Relaxed surfaces of Y5Al2Ni10 (Cm)

Miller indices refer to the conventional cell with roughly a = 16.6 Å, b = 5.2 Å, c = 7.1 Å, beta = 115.4°. A slab's termination, or an adsorbate's site, needn't be the most stable one. Unless it was free, the lattice is the bulk crystal's, which may come from another functional.

A (20-1) slab (4 Al, 20 Ni and 10 Y atoms), relaxed in r2SCAN with the first 13 atoms held:
34
Lattice="5.2174 0 0 2.6087 8.4061 0 0 0 26.6904" pbc="T T F"
Ni 3.818 5.129 11.682
Ni 6.617 5.129 11.682
Y 5.217 7.649 11.698
Al 5.217 0.942 11.958
Y 2.609 2.607 12.443
Ni 2.609 6.942 12.792
Ni 1.355 0.376 13.899
Ni 3.862 0.376 13.899
Ni 2.609 4.754 14.003
Y 5.217 5.401 14.078
Ni 2.609 2.505 15.124
Y 5.217 2.007 15.658
Y 2.609 6.948 15.662
Ni 3.925 5.48 7.749
Ni 6.51 5.48 7.749
Y 5.217 2.639 7.792
Ni 2.609 1.499 7.964
Ni 5.217 7.668 8.834
Y 2.609 3.8 9.444
Y 2.609 7.25 9.404
Al 5.217 5.337 9.702
Ni 1.369 1.226 9.943
Ni 3.849 1.226 9.943
Ni 5.217 3.159 10.8
Al 2.609 0.111 15.877
Ni 1.436 4.4 16.287
Ni 3.781 4.4 16.287
Ni 5.217 6.338 17.172
Ni 3.825 8.295 17.771
Ni 6.609 8.295 17.771
Y 2.609 2.353 18.085
Al 5.217 4.152 18.219
Ni 5.217 1.784 18.5
Y 2.609 5.992 18.67

A (20-1) slab (8 Al, 40 Ni and 20 Y atoms), relaxed in r2SCAN with the first 22 atoms held:
68
Lattice="8.8015 0 0 -3.0928 9.9659 0 0 0 27.7975" pbc="T T F"
Ni 3.033 0.941 11.955
Ni 1.487 5.924 11.955
Ni 5.313 0.183 12.789
Y 7.305 2.267 12.805
Ni 4.483 2.857 12.789
Ni 3.767 5.166 12.789
Y 5.759 7.25 12.805
Ni 2.937 7.84 12.789
Al 0.9 0.279 13.065
Al -0.647 5.262 13.065
Y 1.717 3.264 13.55
Y 0.17 8.247 13.55
Ni 5.856 4.549 13.899
Ni 4.31 9.532 13.899
Ni -0.043 1.406 15.006
Ni -0.786 3.8 15.006
Ni -1.589 6.389 15.006
Ni -2.332 8.783 15.006
Ni 3.767 3.901 15.11
Ni 2.221 8.884 15.11
Y 5.158 1.601 15.186
Y 3.612 6.584 15.186
Ni 1.121 8.547 8.04
Ni 5.553 0.415 8.824
Y 2.572 0.773 8.845
Y 1 5.802 8.848
Ni 3.258 7.777 8.818
Ni 4.901 2.87 8.864
Ni 4.109 5.391 8.858
Ni 0.653 2.933 9.075
Ni -0.877 7.927 9.06
Ni 7.319 2.276 9.929
Ni 5.784 7.249 9.903
Y 4.633 9.624 10.422
Y 2.862 3.621 10.537
Y 6.161 4.649 10.522
Y 1.311 8.601 10.618
Al 5.107 1.586 10.817
Al 3.564 6.568 10.817
Ni 0.778 1.668 11.052
Ni 0.05 4.044 11.059
Ni -0.774 6.659 11.061
Ni -1.516 9.028 11.054
Ni 1.683 3.255 16.323
Ni 0.122 8.232 16.327
Y 5.888 4.553 16.7
Y 4.341 9.547 16.699
Y 1.936 0.6 16.814
Y 0.393 5.587 16.908
Al -0.584 2.553 16.986
Al -2.169 7.518 16.989
Ni 3.792 2.67 17.442
Ni 3.124 4.919 17.43
Ni 2.267 7.677 17.433
Ni 1.544 9.912 17.444
Ni 6.144 1.914 18.225
Ni 4.544 6.861 18.284
Ni 8.395 1.099 18.821
Ni 5.98 8.808 18.837
Ni 7.564 3.817 18.868
Ni 6.834 6.129 18.884
Y 1.489 3.123 19.259
Al 2.416 6.208 19.345
Y -0.111 8.234 19.258
Al 4.118 1.279 19.367
Y 4.967 4.292 19.747
Ni 0.17 5.52 19.702
Y 3.388 9.215 19.733

A (100) slab (4 Al, 20 Ni and 10 Y atoms), relaxed in r2SCAN with the first 12 atoms held:
34
Lattice="5.2174 0 0 0 7.0044 0 0 0 29.0874" pbc="T T F"
Ni 1.4 5.521 12.556
Ni 3.818 5.521 12.556
Y 2.609 2.889 12.731
Y 0 0.777 13.396
Ni 2.609 0.418 13.938
Ni 0 3.895 13.921
Y 2.609 5.061 15.149
Ni 1.401 2.239 15.263
Ni 3.817 2.239 15.263
Al 0 3.876 16.416
Ni 2.609 0.402 16.451
Y 0 0.653 17.137
Y 0 1.833 7.754
Ni 1.202 6.081 7.933
Ni 4.016 6.081 7.933
Al 2.609 0.656 8.985
Ni 0 4.19 8.973
Y 2.609 4.454 9.603
Ni 1.238 2.164 10.25
Ni 3.979 2.164 10.25
Y 0 6.663 10.312
Ni 2.609 0.339 11.472
Al 0 3.847 11.48
Y 2.609 2.893 17.79
Ni 1.312 5.356 17.827
Ni 3.906 5.356 17.827
Ni 0 3.56 18.891
Al 2.609 6.999 18.915
Ni 1.239 1.747 19.937
Ni 3.979 1.747 19.937
Y 0 6.26 20.504
Y 2.609 4.103 20.898
Ni 2.609 0.104 21.205
Ni 0 3.436 21.177

A (001) slab (8 Al, 40 Ni and 20 Y atoms), relaxed in r2SCAN with the first 24 atoms held:
68
Lattice="8.563 0 0 -3.1789 9.9387 0 0 0 28.1807" pbc="T T F"
Al 4.244 4.096 12.166
Al 2.655 9.066 12.166
Y 0.073 2.762 12.708
Y -1.517 7.731 12.708
Ni 2.895 2.242 12.98
Ni 2.069 4.823 12.98
Ni 1.305 7.211 12.98
Ni 0.479 9.793 12.98
Ni 6.421 4.793 13.164
Ni 4.832 9.762 13.164
Y 5.704 1.825 13.754
Y 4.115 6.794 13.754
Al 1.62 0.518 14.09
Al 0.031 5.488 14.09
Ni -0.392 1.344 15.197
Ni -1.128 3.647 15.197
Ni -1.981 6.314 15.197
Ni -2.718 8.617 15.197
Ni 3.686 1.179 15.398
Y 2.196 3.441 15.36
Ni 2.096 6.148 15.398
Y 0.607 8.411 15.36
Ni 5.881 1.881 16.401
Ni 4.291 6.85 16.401
Al 2.662 6.329 7.774
Ni 2.32 2.135 8.934
Y 4.522 4.149 8.89
Ni 1.632 4.464 8.873
Ni 0.74 7.255 8.868
Y 2.922 9.183 8.891
Ni -0.052 9.545 8.928
Ni 4.671 6.965 9.045
Ni 6.441 2.061 9.13
Ni 0.015 2.734 9.913
Ni -1.623 7.711 9.897
Y -0.52 5.324 10.457
Y 1.092 0.341 10.594
Y 4.238 1.355 10.681
Y 2.624 6.316 10.708
Ni 2.191 3.419 10.9
Ni 0.581 8.424 10.894
Ni 7.035 0.948 11.11
Ni 6.297 3.319 11.105
Ni 5.459 5.936 11.071
Ni 4.695 8.266 11.074
Y 5.361 4.446 16.728
Y 1.576 0.504 17.092
Y -0.06 5.476 17.096
Y 3.873 9.447 17.12
Ni -0.507 2.572 17.279
Ni -2.067 7.569 17.278
Ni 4.405 0.201 17.611
Ni 3.67 2.416 17.576
Ni 2.799 5.142 17.569
Ni 2.101 7.363 17.6
Al 1.536 3.244 18.547
Al 0.035 8.249 18.57
Ni 0.163 1.373 19.297
Y 5.994 2.182 19.303
Ni -0.591 4.081 19.273
Ni -1.219 6.356 19.311
Y 4.668 6.641 19.292
Ni -2.197 8.923 19.318
Ni 3.628 3.901 19.459
Ni 2.272 8.93 19.457
Y 2.842 0.95 20.146
Y 1.427 5.937 20.113
Al 4.328 9.569 20.355

A (40-1) slab (6 Al, 30 Ni and 15 Y atoms), relaxed in r2SCAN with the first 19 atoms held:
51
Lattice="5.2174 0 0 2.6087 13.1502 0 0 0 26.4029" pbc="T T F"
Y 5.217 11.43 10.764
Y 5.217 3.035 11.644
Y 2.609 6.27 11.756
Al 2.609 9.897 11.918
Al 2.609 1.339 12.009
Ni 5.217 5.665 11.996
Y 5.217 8.384 12.414
Y 2.609 12.87 12.587
Ni 4.008 10.645 13.771
Ni 6.426 10.645 13.771
Ni 5.217 12.768 13.886
Ni 1.253 1.763 13.985
Ni 3.964 1.763 13.985
Ni 2.609 8.531 13.965
Ni 5.217 4.219 14.051
Ni 4.009 6.405 14.123
Ni 6.425 6.405 14.123
Y 2.609 4.034 14.758
Y 5.217 8.788 15.639
Y 2.609 10.566 7.697
Y 2.609 0.516 7.756
Al 2.609 4.064 8.011
Al 5.217 8.836 8.081
Ni 2.609 13.112 8.232
Y 5.217 2.728 8.349
Y 2.609 7.058 8.444
Ni 1.197 4.922 9.76
Ni 4.021 4.922 9.76
Ni 2.609 2.687 9.919
Ni 5.217 7.021 9.89
Ni 3.805 9.123 9.963
Ni 6.629 9.123 9.963
Ni 2.609 11.59 10.104
Ni 1.211 0.686 10.159
Ni 4.006 0.686 10.159
Y 2.609 12.163 15.681
Al 5.217 2.495 15.845
Al 2.609 7.129 15.965
Ni 5.217 11.432 15.966
Y 2.609 1.034 16.643
Y 5.217 5.474 16.729
Ni 1.382 3.292 17.564
Ni 3.836 3.292 17.564
Ni 2.609 5.434 17.618
Ni 5.217 1.04 17.755
Ni 3.974 7.662 17.869
Ni 6.461 7.662 17.869
Ni 5.217 9.935 17.951
Ni 3.956 12.091 17.959
Ni 6.479 12.091 17.959
Y 2.609 9.828 18.605

A (10-1) slab (6 Al, 30 Ni and 15 Y atoms), relaxed in r2SCAN with the first 17 atoms held:
51
Lattice="5.2174 0 0 0 15.0101 0 0 0 25.0982" pbc="T T F"
Ni 2.609 3.803 11.149
Al 2.609 11.288 11.172
Ni 2.609 1.31 11.34
Ni 2.609 8.831 11.314
Al 2.609 6.337 11.394
Ni 2.609 13.808 11.423
Y 0 1.866 11.678
Y 0 13.133 11.701
Y 0 7.65 12.528
Ni 1.253 5.015 12.922
Ni 3.964 5.015 12.922
Ni 1.209 10.259 12.886
Ni 4.008 10.259 12.886
Ni 1.401 0.058 13.212
Ni 3.817 0.058 13.212
Y 2.609 2.614 13.762
Y 2.609 12.544 13.949
Al 0 3.536 7.758
Ni 0 6.082 8.041
Ni 0 8.589 8.009
Ni 0 10.996 7.958
Al 0 13.664 8.075
Y 2.609 9.763 8.19
Y 2.609 5.263 8.277
Ni 0 1.025 8.393
Y 2.609 0.113 8.88
Ni 1.428 2.665 9.439
Ni 3.789 2.665 9.439
Ni 1.431 12.353 9.383
Ni 3.786 12.353 9.383
Ni 1.283 7.442 9.657
Ni 3.935 7.442 9.657
Y 0 9.955 10.322
Y 0 4.942 10.446
Al 0 3.968 14.645
Ni 0 11.393 14.657
Ni 0 1.443 14.867
Ni 0 8.956 14.891
Al 0 13.961 14.936
Ni 0 6.404 14.957
Y 2.609 9.5 15.109
Y 2.609 5.707 15.221
Y 2.609 0.262 16.149
Ni 1.405 3.011 16.258
Ni 3.813 3.011 16.258
Ni 1.414 12.492 16.317
Ni 3.803 12.492 16.317
Ni 1.247 7.68 16.6
Ni 3.97 7.68 16.6
Y 0 10.251 17.271
Y 0 5.237 17.458

A (11-1) slab (6 Al, 30 Ni and 15 Y atoms), relaxed in r2SCAN with the first 19 atoms held:
51
Lattice="8.563 0 0 -4.2123 7.6511 0 0 0 27.7373" pbc="T T F"
Y 2.689 5.329 11.721
Y 2.785 0.138 11.833
Ni 3.89 2.756 12.32
Ni -0.133 5.381 12.306
Ni 4.295 7.632 12.361
Y 5.898 0.838 12.567
Y 0.565 2.73 12.581
Y 5.62 4.954 13.075
Ni 3.221 1.556 14.343
Ni 3.153 3.999 14.258
Ni -0.897 6.67 14.316
Al 1.141 5.376 14.357
Ni 3.313 6.531 14.442
Al 1.14 0.096 14.489
Ni 5.444 2.696 14.457
Ni -0.925 3.919 14.507
Ni 7.654 1.422 14.607
Y 5.311 0.36 15.904
Y 1.195 2.821 16.016
Y 0.085 5.087 7.617
Ni 1.211 2.75 8.323
Ni 1.264 7.4 8.309
Y 2.398 0.179 8.383
Ni -2.502 5.104 8.375
Y 3.428 5.404 8.387
Y 6.905 2.312 8.822
Ni 4.733 1.264 10.095
Al 2.793 2.698 10.118
Ni 0.637 1.231 10.235
Ni 0.664 3.985 10.171
Ni 0.569 6.469 10.235
Ni 2.859 7.61 10.186
Ni 4.921 3.861 10.335
Al -1.454 5.033 10.398
Ni -3.517 6.428 10.373
Ni 2.301 5.445 16.45
Ni 2.495 0.372 16.497
Ni 6.959 2.678 16.539
Y 4.377 3.657 16.693
Y -0.838 5.426 16.958
Y 4.049 7.65 17.279
Ni 1.56 6.661 18.314
Ni 1.635 4.181 18.382
Ni 1.757 1.727 18.463
Ni 5.839 1.658 18.461
Al 3.772 0.401 18.617
Ni 3.778 5.374 18.597
Ni -2.526 6.635 18.587
Al -0.46 2.837 18.735
Ni 5.98 4.168 18.688
Y 3.728 3.161 19.933

A (11-2) slab (8 Al, 40 Ni and 20 Y atoms), relaxed in r2SCAN with the first 28 atoms held:
68
Lattice="8.563 0 0 2.7612 11.1483 0 0 0 27.0657" pbc="T T F"
Ni 5.031 6.979 11.551
Y 7.209 2.587 11.676
Ni 5.479 0.266 11.801
Al 7.08 5.706 11.939
Y 2.155 0.339 12.053
Ni 9.255 4.642 12.183
Y 7.135 8.805 12.332
Ni 4.903 4.561 12.351
Al 2.731 3.459 12.706
Y 10.249 9.729 12.75
Ni 4.295 8.857 12.88
Ni 4.743 2.145 13.131
Y 2.689 6.482 13.152
Ni 0.665 2.164 13.392
Ni 8.43 6.75 13.674
Ni 7.033 1.012 13.804
Ni 7.572 11.061 14.126
Ni 3.441 11.035 14.422
Y 5.62 6.643 14.547
Ni 3.89 4.322 14.672
Al 5.491 9.762 14.81
Y 9.128 4.396 14.924
Ni 7.666 8.699 15.053
Y 2.785 1.713 15.203
Ni 3.313 8.617 15.222
Y 5.898 2.637 15.621
Al 9.704 7.515 15.576
Ni 8.507 1.765 15.751
Ni 6.435 5.099 7.863
Ni 4.455 3.912 8.245
Ni 2.282 2.934 8.653
Ni 6.624 2.903 8.878
Y 2.746 9.767 8.88
Al 8.652 1.638 9.079
Ni 9.747 7.338 9.133
Y 8.714 4.699 9.226
Y 6.744 7.468 9.217
Ni 2.16 0.493 9.43
Ni 6.578 0.536 9.697
Al 7.059 10.522 9.77
Y 3.291 5.632 9.862
Ni 5.878 4.858 10.068
Y 4.281 2.335 10.264
Ni 9.029 9.264 10.308
Ni 4.993 9.23 10.459
Ni 1.413 2.734 10.83
Ni 2.825 8.109 10.905
Ni 9.116 6.974 11.294
Ni 3.125 6.21 16.003
Y 9.709 10.525 15.993
Ni 7.697 6.306 16.199
Ni 6.85 10.812 16.532
Ni 5.389 5.037 16.656
Ni 3.219 4.017 16.91
Ni 7.659 3.983 17.228
Ni 2.3 8.295 17.478
Y 4.142 10.699 17.531
Al 1.128 2.721 17.735
Ni 7.495 1.499 17.896
Ni 3.426 1.801 17.854
Y 7.633 8.569 17.854
Y 9.608 5.742 18.305
Ni 6.809 5.986 18.32
Al 5.361 0.547 18.353
Y 4.255 6.719 18.458
Ni 10.034 10.206 18.531
Y 5.691 3.537 19.038
Ni 2.952 3.945 19.119

A (31-1) slab (6 Al, 30 Ni and 15 Y atoms), relaxed in r2SCAN with the first 17 atoms held:
51
Lattice="8.734 0 0 -1.4874 8.6749 0 0 0 25.6846" pbc="T T F"
Y 7.728 0.386 11.267
Ni 6.589 5.468 11.285
Al -0.029 6.466 11.881
Ni 4.32 6.454 11.859
Ni 1.003 2.126 11.989
Ni 2.147 7.475 12.324
Y 3.988 1.668 12.552
Y 2.235 4.627 12.763
Y 7.629 3.658 13.084
Ni 0.007 8.58 13.141
Ni 4.969 4.375 13.164
Ni 4.394 8.587 13.163
Y 6.376 6.8 13.832
Ni 8.063 0.997 13.932
Ni 0.475 6.347 14.265
Al 1.479 2.067 14.385
Ni 5.869 2.089 14.418
Y 2.278 2.218 7.755
Ni 0.774 7.862 7.97
Al 4.49 0.034 8.26
Ni 4.139 4.146 8.577
Ni -1.333 8.661 8.635
Ni 6.683 0.895 8.933
Y 6.978 3.649 8.887
Y 5.383 6.737 8.915
Y 2.037 5.792 9.393
Ni -0.681 6.494 9.532
Ni 4.543 2.012 9.604
Ni 0.265 2.137 9.59
Y 2.268 0.223 10.331
Ni 2.406 3.135 10.294
Ni 3.607 8.367 10.606
Al 4.602 4.24 10.827
Ni 0.21 4.262 10.756
Ni 3.5 3.342 14.923
Y 3.025 7.134 14.92
Ni 1.264 4.338 15.422
Al 5.609 4.286 15.447
Ni 6.69 0.133 15.607
Ni 7.766 5.364 15.908
Y -0.621 8.247 16.131
Ni 5.571 6.45 16.607
Ni 2.119 2.18 16.667
Y 8.17 2.742 16.732
Ni 1.224 6.39 16.713
Y 4.745 1.666 16.9
Ni 3.346 7.521 17.414
Y 3.18 4.748 17.522
Ni 6.069 4.365 17.648
Ni 2.807 0.044 17.682
Al 5.484 8.391 17.917
